Relaxed structures: In0.1875Ga0.8125As0.8125Sb0.1875/Al0.3125Ga0.6875As on GaAs(001)

Each layer is strained to the substrate's lattice, and an alloy is one quasirandom cell.

Bulk In0.1875Ga0.8125As0.8125Sb0.1875, strained in its (001) plane (13 As, 13 Ga, 3 In and 3 Sb atoms), relaxed in r2SCAN+rVV10:
32
Lattice="7.9917 0 0 0 7.9917 0 0 0 11.9431" pbc="T T T"
In 0.099 0.003 0.65
Ga 3.924 7.977 0.659
In 0.008 3.996 0.774
Ga 3.978 4.013 0.758
As 2.102 4.014 2.293
As 5.886 4.024 2.308
As 2.118 7.973 2.275
Sb 5.904 7.981 2.274
Ga 2.126 2.002 3.652
Ga 2.053 5.989 3.736
Ga 5.847 2.081 3.761
Ga 5.951 5.933 3.843
Sb 0.025 1.953 5.144
As 0.039 6.029 5.149
As 3.949 2.032 5.269
As 3.965 5.961 5.273
Ga 3.917 -0.001 6.637
Ga 3.975 3.998 6.745
Ga 0.101 7.9 6.706
In 0.002 4.074 6.846
As 2.039 7.973 8.2
Sb 5.973 7.976 8.196
As 2.123 4.004 8.294
As 5.857 4.006 8.307
Ga 2.051 1.994 9.656
Ga 2.062 5.992 9.672
Ga 5.936 2.056 9.756
Ga 5.92 5.932 9.775
As 0.028 2.041 11.015
As 0.025 5.953 11.016
As 3.961 2.014 11.227
As 3.956 5.977 11.225

A superlattice of the two layers (9 Al, 43 As, 34 Ga, 5 In and 5 Sb atoms), relaxed in r2SCAN:
96
Lattice="7.9917 0 0 0 7.9917 0 0 0 34.8935" pbc="T T T"
In 0.104 0.007 0.737
Ga 3.92 7.969 0.684
Ga 3.997 4.029 0.8
In 7.973 3.996 0.837
As 2.104 4.022 2.319
As 2.136 7.97 2.325
Sb 5.888 7.979 2.319
As 5.876 4.03 2.373
Ga 2.132 2.01 3.683
Ga 5.836 2.077 3.806
Ga 2.056 5.985 3.777
Ga 5.949 5.94 3.894
Sb 0.026 1.95 5.168
As 0.041 6.027 5.187
As 3.944 2.034 5.311
As 3.963 5.961 5.316
Ga 3.918 0 6.672
Ga 0.106 7.901 6.732
Ga 3.976 3.998 6.781
In 0.003 4.066 6.876
As 2.039 7.974 8.226
Sb 5.979 7.977 8.222
As 2.124 4.003 8.323
As 5.859 4.004 8.335
Ga 2.054 1.991 9.677
Ga 2.063 5.994 9.693
Ga 5.936 2.055 9.781
Ga 5.923 5.932 9.798
As 0.032 2.042 11.029
As 0.029 5.95 11.032
As 3.956 5.981 11.243
As 3.959 2.006 11.25
In 0.099 0.003 12.597
Ga 3.93 7.973 12.635
In 0.024 3.994 12.728
Ga 3.968 4.013 12.707
As 5.887 4.023 14.225
As 2.106 7.971 14.231
Sb 5.924 7.982 14.236
As 2.107 4.01 14.261
Ga 2.117 1.99 15.615
Ga 5.868 2.104 15.692
Ga 2.05 5.994 15.695
Ga 5.97 5.909 15.77
Sb 0.017 2.011 17.12
As 0.03 5.972 17.122
As 3.973 2.008 17.193
As 3.988 5.98 17.192
Ga 3.971 3.999 18.617
Al 0 7.888 18.629
Al 4 7.985 18.592
Al 0.024 4.092 18.661
As 5.984 4.01 20.024
As 2.01 7.974 20.023
As 5.986 7.974 20.023
As 2.008 4.014 20.068
Ga 1.996 1.989 21.444
Al 5.996 1.996 21.423
Ga 2.019 6.003 21.475
Ga 5.973 5.991 21.458
As 4.002 1.994 22.846
As 7.985 1.996 22.844
As 7.988 5.995 22.85
As 4 5.996 22.89
Ga 3.995 0.008 24.279
Ga 7.99 -0.001 24.26
Ga 0 3.996 24.257
Ga 3.993 3.988 24.276
As 1.99 0.005 25.678
As 5.999 0.003 25.676
As 1.989 3.991 25.678
As 6 3.993 25.676
Al 1.985 1.999 27.091
Ga 5.999 1.996 27.087
Ga 1.989 5.994 27.081
Ga 5.999 5.996 27.082
As 3.993 1.991 28.481
As 7.988 1.993 28.516
As 3.995 6.002 28.48
As 7.989 6 28.515
Al 3.994 0.001 29.9
Al 7.987 0.003 29.94
Ga 4.003 3.998 29.874
Al 7.974 3.996 29.915
As 2.017 0.007 31.331
As 5.967 0.007 31.332
As 2.015 3.994 31.277
As 5.968 3.991 31.324
Ga 2.041 2.031 32.727
Ga 2.02 5.966 32.707
Ga 5.956 5.993 32.736
Al 5.951 2.001 32.754
As 0.009 2.031 34.052
As 0.006 5.968 34.056
As 3.982 2.028 34.234
As 3.973 5.97 34.184
